Relaxed structures: I4/mmm In(001) on Pmn21 Cu3PSe4(110)

6 cells of In(001) on 1 of Cu3PSe4(110), with [100] along [001]; the film is strained by +2.0% and −3.9% in the plane and +2.4% along its normal. The learned potential PET-MAD placed the film on the substrate, for up to three pairs of terminations. DFT then relaxed up to 6 Å on each side of the interface, with the rest of the substrate held and the rest of the film rigid, and the same atoms of each slab alone.

The interface (Cu30In30P10Se40), relaxed in r2SCAN+rVV10:
110
Lattice="6.3565 0 0 0 10.12 0 0 0 50.4" pbc="T T F"
Se 2.451 2.02 7.389
Se 5.594 4.546 7.897
Cu 0.304 2.481 8.235
Cu 3.431 3.85 8.452
Se 2.476 8.785 8.517
Se 5.495 0.533 8.789
P 3.223 0.705 9.018
Cu 0.409 8.815 9.541
P 6.345 5.101 9.911
Se 2.247 5.24 9.873
Cu 3.088 7.408 10.306
Se 5.468 7.13 10.415
Cu 0.092 1.408 10.824
Se 2.476 1.42 11.06
Cu 3.229 3.7 11.429
Se 5.627 3.617 11.456
Se 2.4 7.93 12.483
Cu 0.023 8 12.46
Cu 3.27 0.001 12.819
Se 5.634 0.132 12.802
Cu 0.092 4.429 13.546
Se 2.456 4.43 13.678
P 3.2 6.547 14.074
Se 5.466 6.517 14.108
P 0.021 0.818 14.843
Se 2.288 0.848 14.809
Se 5.634 2.935 15.238
Cu 3.27 2.936 15.371
Se 2.456 7.233 16.115
Cu 0.092 7.365 16.097
Se 5.578 9.556 16.434
Cu 3.18 9.517 16.478
Cu 0.001 3.613 17.449
Se 2.4 3.575 17.493
Cu 3.27 5.765 17.83
Se 5.634 5.897 17.813
Cu 0.092 0.074 18.556
Se 2.456 0.075 18.689
P 3.2 2.192 19.084
Se 5.466 2.162 19.119
Se 2.288 6.613 19.819
P 0.021 6.583 19.854
Se 5.634 8.7 20.249
Cu 3.27 8.701 20.381
Se 2.456 2.878 21.125
Cu 0.092 3.009 21.108
Se 5.578 5.2 21.444
Cu 3.18 5.162 21.488
Se 2.4 9.339 22.504
Cu 0.001 9.377 22.46
Cu 3.27 1.41 22.841
Se 5.634 1.542 22.823
Cu 0.092 5.838 23.567
Se 2.456 5.84 23.7
Se 5.466 7.926 24.129
P 3.2 7.956 24.095
Se 2.288 2.257 24.83
P 0.021 2.228 24.864
Se 5.634 4.344 25.259
Cu 3.27 4.345 25.392
Se 2.456 8.642 26.136
Cu 0.092 8.774 26.118
Cu 3.182 0.797 26.492
Se 5.577 0.845 26.455
Cu 0.045 4.997 27.462
Se 2.429 5.056 27.477
Se 5.649 7.274 27.806
Cu 3.283 7.24 27.92
Cu 0.111 1.541 28.544
Se 2.466 1.481 28.7
P 3.201 3.626 29.046
Se 5.492 3.604 29.161
P 6.322 8.044 29.841
Se 2.3 8.18 29.877
Se 5.48 0.033 30.14
Cu 3.069 0.228 30.79
Cu 0.179 4.685 30.982
Se 2.499 4.321 31.106
Cu 3.193 6.601 31.457
Se 5.589 6.753 31.575
In 0.881 0.931 32.272
In 3.854 1.722 32.921
In 2.847 8.719 33.18
In 6.217 3.575 33.34
In 5.92 8.926 33.835
In 2.634 5.738 33.905
In 1.196 0.882 35.723
In 4.358 3.992 35.814
In 4.358 0.752 35.902
In 1.185 4.033 36.024
In 4.403 7.326 35.992
In 1.194 7.479 35.999
In 2.744 2.297 38.3
In 5.923 2.297 38.3
In 2.744 5.67 38.3
In 5.923 5.67 38.3
In 2.744 9.043 38.3
In 5.923 9.043 38.3
In 1.155 0.602 40.678
In 4.333 0.602 40.678
In 1.155 3.975 40.678
In 4.333 3.975 40.678
In 1.155 7.348 40.678
In 4.333 7.348 40.678
In 2.744 2.292 43.071
In 5.922 2.292 43.071
In 2.744 5.665 43.071
In 5.922 5.665 43.071
In 2.744 9.038 43.071
In 5.922 9.038 43.071

The strained slab of I4/mmm In(001) alone (In30), relaxed in r2SCAN+rVV10:
30
Lattice="6.3565 0 0 0 10.12 0 0 0 23.04" pbc="T T F"
In 2.819 2.305 6.75
In 5.998 2.305 6.75
In 2.819 5.678 6.75
In 5.998 5.678 6.75
In 2.819 9.052 6.75
In 5.998 9.052 6.75
In 1.23 0.617 9.143
In 4.409 0.617 9.143
In 1.23 3.99 9.143
In 4.409 3.99 9.143
In 1.23 7.363 9.143
In 4.409 7.363 9.143
In 2.821 2.308 11.52
In 5.999 2.308 11.52
In 2.821 5.681 11.52
In 5.999 5.681 11.52
In 2.821 9.055 11.52
In 5.999 9.055 11.52
In 1.232 0.613 13.897
In 4.41 0.613 13.897
In 1.232 3.986 13.897
In 4.41 3.986 13.897
In 1.232 7.359 13.897
In 4.41 7.359 13.897
In 2.821 2.303 16.29
In 5.999 2.303 16.29
In 2.821 5.676 16.29
In 5.999 5.676 16.29
In 2.821 9.05 16.29
In 5.999 9.05 16.29
